Relaxed structures from a DFT study of gaseous Sn(OH)(dmap); name: (1-dimethylamino-2-propoxo)(hydroxo)tin

They can include metastable forms and fragments. An ion may have rearranged or come apart. Learned potentials proposed many of the starting structures.

The neutral form of Sn(OH)(dmap) (5 C, 13 H, 1 N, 2 O and 1 Sn atoms, singlet), relaxed in ωB97X-D3(BJ):
22
pbc="F F F"
Sn -1.225 1.951 0.198
O 0.7 2.547 0.008
H 0.843 3.466 0.255
O -1.244 0.716 -1.392
C -0.384 -0.393 -1.447
C 0.488 -0.345 -2.699
C 0.503 -0.466 -0.191
N -0.249 -0.055 1.013
C -1.31 -1.01 1.353
C 0.652 0.168 2.149
H -1.001 -1.315 -1.494
H -0.148 -0.329 -3.596
H 1.158 -1.22 -2.759
H 1.098 0.573 -2.69
H 0.915 -1.483 -0.054
H 1.335 0.246 -0.295
H -1.855 -0.651 2.238
H -0.892 -2.009 1.571
H -2.017 -1.09 0.515
H 0.071 0.52 3.015
H 1.179 -0.762 2.43
H 1.382 0.94 1.871

The cation of Sn(OH)(dmap) (5 C, 13 H, 1 N, 2 O and 1 Sn atoms, charge +1, doublet), relaxed in ωB97X-D3(BJ):
22
pbc="F F F"
Sn -1.082 1.832 0.167
O 0.364 3.011 0.713
H 0.197 3.963 0.762
O -0.765 1.037 -1.59
C -0.324 -0.327 -1.538
C 0.499 -0.611 -2.784
C 0.506 -0.548 -0.268
N -0.202 -0.044 0.948
C -1.286 -0.971 1.366
C 0.747 0.183 2.069
H -1.21 -0.987 -1.533
H -0.113 -0.441 -3.681
H 0.839 -1.658 -2.789
H 1.376 0.052 -2.828
H 0.748 -1.614 -0.128
H 1.445 0.019 -0.355
H -1.813 -0.552 2.234
H -0.856 -1.946 1.643
H -2 -1.116 0.545
H 0.198 0.572 2.938
H 1.23 -0.768 2.341
H 1.505 0.916 1.767

The anion of Sn(OH)(dmap) (5 C, 13 H, 1 N, 2 O and 1 Sn atoms, charge -1, doublet), relaxed in ωB97X-D3(BJ):
22
pbc="F F F"
Sn -2.183 -0.493 -2.215
O -0.253 -0.208 -2.943
H -0.25 0.559 -3.523
O -1.645 -0.164 -0.246
C -0.725 0.824 0.114
C -1.452 2.081 0.611
C 0.221 0.302 1.209
N 1.097 -0.821 0.884
C 0.425 -2.107 0.756
C 1.959 -0.562 -0.26
H -0.103 1.118 -0.757
H -2.133 2.444 -0.176
H -0.751 2.894 0.873
H -2.061 1.838 1.5
H 0.871 1.137 1.539
H -0.395 0.006 2.077
H -0.263 -2.25 1.604
H 1.183 -2.911 0.786
H -0.168 -2.209 -0.171
H 2.482 0.4 -0.116
H 1.416 -0.525 -1.225
H 2.726 -1.355 -0.321

The neutral form of Sn(dmap) (5 C, 12 H, 1 N, 1 O and 1 Sn atoms, doublet), relaxed in ωB97X-D3(BJ):
20
pbc="F F F"
Sn 1.953 -1.731 -0.164
O 0.553 -1.641 1.309
C -0.593 -0.89 1.033
C -1.38 -0.636 2.314
C -0.176 0.436 0.381
N 0.662 0.196 -0.813
C 1.528 1.342 -1.111
C -0.155 -0.142 -1.987
H -1.256 -1.435 0.325
H -2.303 -0.065 2.12
H -1.652 -1.597 2.774
H -0.759 -0.078 3.034
H 0.436 0.985 1.112
H -1.048 1.061 0.113
H 2.171 1.103 -1.971
H 2.169 1.552 -0.244
H 0.933 2.243 -1.352
H -0.79 0.714 -2.284
H -0.795 -1.004 -1.762
H 0.501 -0.413 -2.826

The cation of Sn(dmap) (5 C, 12 H, 1 N, 1 O and 1 Sn atoms, charge +1, singlet), relaxed in ωB97X-D3(BJ):
20
pbc="F F F"
Sn 1.915 -1.62 -0.09
O 0.349 -1.793 1.036
C -0.726 -0.85 0.969
C -1.323 -0.642 2.35
C -0.194 0.46 0.381
N 0.696 0.204 -0.784
C 1.514 1.393 -1.111
C -0.071 -0.239 -1.972
H -1.502 -1.273 0.305
H -2.165 0.067 2.308
H -1.697 -1.598 2.743
H -0.565 -0.251 3.046
H 0.411 0.973 1.146
H -1.015 1.133 0.084
H 2.184 1.162 -1.951
H 2.116 1.683 -0.238
H 0.868 2.24 -1.394
H -0.779 0.544 -2.287
H -0.638 -1.152 -1.739
H 0.621 -0.443 -2.802

The anion of Sn(dmap) (5 C, 12 H, 1 N, 1 O and 1 Sn atoms, charge -1, triplet), relaxed in ωB97X-D3(BJ):
20
pbc="F F F"
Sn 0.716 -3.553 1.243
O 0.836 -1.468 1.242
C -0.312 -0.714 1.049
C -0.996 -0.387 2.385
C 0 0.597 0.309
N 0.728 0.448 -0.945
C 0.88 1.724 -1.604
C 0.168 -0.553 -1.83
H -1.063 -1.269 0.44
H -1.918 0.208 2.25
H -1.255 -1.328 2.895
H -0.3 0.172 3.034
H 0.611 1.235 0.973
H -0.968 1.13 0.135
H 1.514 1.619 -2.5
H 1.366 2.443 -0.924
H -0.094 2.17 -1.925
H -0.889 -0.336 -2.116
H 0.21 -1.544 -1.356
H 0.767 -0.595 -2.755
